Relaxed surfaces of Y2Sc2C3 (I213)

Miller indices refer to the conventional cell with roughly a = 7.6 Å. A slab's termination, or an adsorbate's site, needn't be the most stable one. Unless it was free, the lattice is the bulk crystal's, which may come from another functional.

A (110) slab (24 C, 16 Sc and 16 Y atoms), relaxed in r2SCAN+rVV10 with the first 26 atoms held:
56
Lattice="6.6041 0 0 -2.2014 12.4529 0 0 0 26.0845" pbc="T T F"
C -0.443 4.357 11.152
C 1.759 10.583 11.152
Sc 3.144 0.223 11.308
Sc 5.346 6.449 11.308
Sc 0.943 2.667 11.694
Y 2.007 5.677 11.694
Sc 3.144 8.894 11.694
Y 4.208 11.903 11.694
Y 4.208 3.388 12.17
Y -0.194 9.614 12.17
C 4.846 1.091 12.5
C 0.443 7.318 12.5
C 3.96 6.074 13.042
C -0.443 12.301 13.042
C 1.759 3.578 13.585
C 3.96 9.805 13.585
Y -0.194 4.945 13.914
Y 2.007 11.171 13.914
Y 2.784 1.557 14.39
Sc 5.977 1.557 14.39
Sc 1.574 7.783 14.39
Y 4.986 7.783 14.39
Sc 3.144 4.893 14.777
Sc -1.258 11.119 14.777
C 4.846 3.426 14.933
C 0.443 9.653 14.933
Y 4.196 7.861 8.525
Y 1.783 1.677 8.615
Y 0.835 4.796 8.88
C 3.371 0.161 8.989
C -0.784 6.411 9.039
Y 2.759 10.967 8.966
Sc -0.489 11.011 9.171
Sc 4.166 4.697 9.303
C 0.155 0.117 9.398
Sc 5.071 1.607 9.409
C 2.526 6.533 9.512
Sc 0.742 7.88 9.549
C 2.613 3.286 10.244
C 5.908 3.354 10.202
C 4.883 9.399 10.235
C 0.117 6.593 15.738
C 4.554 0.2 15.865
C 1.246 0.957 16.148
C 3.374 7.363 16.208
Sc 3.179 9.481 16.487
Sc 0.993 3.169 16.597
Sc 0.506 11.926 16.845
C 2.814 4.281 16.901
Sc 4.975 5.649 16.877
Y -0.165 8.769 17.005
C -1.609 10.502 16.993
Y 4.391 2.732 17.165
Y 1.623 6.037 17.526
Y 4.028 12.442 17.513
C -0.412 4.195 17.85

A (100) slab (18 C, 12 Sc and 12 Y atoms), relaxed in r2SCAN+rVV10:
42
Lattice="7.6258 0 0 0 7.6258 0 0 0 26.7387" pbc="T T F"
Y 6.878 3.928 7.758
Y 0.899 0.285 7.881
C 1.136 3.127 8.779
C 7.474 6.005 8.776
Sc 2.062 5.212 9.184
C 0.177 2.146 9.26
Sc 5.262 6.073 9.34
C 2.855 7.577 9.348
C 4.9 3.757 9.495
Sc 5.734 1.683 9.661
Sc 2.713 2.155 9.814
Y 7.362 4.085 10.96
Y 0.307 7.321 11.009
C 1.893 5.096 11.38
C 5.713 6.474 11.43
Y 4.144 4.143 11.807
Y 3.472 7.299 11.768
C 3.761 1.927 12.692
Sc 6.018 1.656 13.144
Sc 1.546 2.161 13.211
C 0.937 0 13.369
C 6.723 3.813 13.369
Sc 1.546 5.465 13.527
Sc 6.018 5.97 13.595
C 3.761 5.699 14.047
Y 4.144 3.483 14.932
Y 3.472 0.327 14.97
C 5.713 1.152 15.309
C 1.893 2.529 15.359
Y 0.307 0.305 15.73
Y 7.362 3.541 15.778
Sc 2.713 5.471 16.924
Sc 5.734 5.943 17.077
C 4.9 3.869 17.244
C 2.855 0.049 17.39
Sc 5.262 1.553 17.399
C 0.177 5.48 17.479
Sc 2.062 2.414 17.555
C 7.474 1.621 17.963
C 1.136 4.499 17.959
Y 0.899 7.34 18.858
Y 6.878 3.698 18.981

A (100) slab (30 C, 20 Sc and 20 Y atoms), relaxed in r2SCAN+rVV10 with the first 26 atoms held:
70
Lattice="7.6258 0 0 0 7.6258 0 0 0 34.3645" pbc="T T F"
Sc 1.633 5.446 13.642
Sc 5.992 5.992 13.642
C 3.813 5.719 14.136
Y 3.476 0.336 14.939
Y 4.149 3.476 14.939
C 5.719 1.139 15.276
C 1.906 2.673 15.276
Y 0.336 0.336 15.612
Y 7.289 3.476 15.612
C 0 5.719 16.415
Sc 2.18 5.446 16.909
Sc 5.446 5.992 16.909
C 2.673 0 17.182
C 4.952 3.813 17.182
Sc 5.446 1.633 17.455
Sc 2.18 2.18 17.455
C 0 1.906 17.949
Y 7.289 4.149 18.752
Y 0.336 7.289 18.752
C 1.906 4.952 19.089
C 5.719 6.486 19.089
Y 4.149 4.149 19.425
Y 3.476 7.289 19.425
C 3.813 1.906 20.228
Sc 5.992 1.633 20.722
Sc 1.633 2.18 20.722
Y 6.915 3.891 7.822
Y 0.927 0.255 7.941
C 7.52 5.98 8.843
C 1.179 3.105 8.857
Sc 2.092 5.18 9.251
C 0.236 2.117 9.35
Sc 5.308 6.093 9.376
C 2.904 7.531 9.377
C 4.972 3.762 9.539
Sc 5.781 1.663 9.74
Sc 2.776 2.116 9.861
Y 7.377 4.091 11.009
Y 0.349 7.299 11.069
C 1.917 5.055 11.471
C 5.743 6.544 11.48
Y 4.199 4.144 11.825
Y 3.46 7.255 11.783
C 3.759 1.912 12.557
Sc 5.959 1.624 13.088
Sc 1.607 2.176 13.134
C 6.522 3.812 13.331
C 1.122 0.007 13.361
C 6.522 3.814 21.033
C 1.122 7.619 21.004
Sc 1.607 5.45 21.23
Sc 5.959 6.001 21.276
C 3.759 5.714 21.807
Y 4.199 3.482 22.539
Y 3.46 0.37 22.582
C 5.743 1.081 22.884
C 1.917 2.571 22.894
Y 0.349 0.327 23.295
Y 7.377 3.535 23.355
Sc 2.776 5.51 24.504
Sc 5.781 5.963 24.624
C 4.972 3.863 24.826
C 2.904 0.095 24.988
Sc 5.308 1.533 24.989
C 0.236 5.509 25.014
Sc 2.092 2.446 25.114
C 7.52 1.646 25.521
C 1.179 4.521 25.508
Y 0.927 7.371 26.424
Y 6.915 3.734 26.543
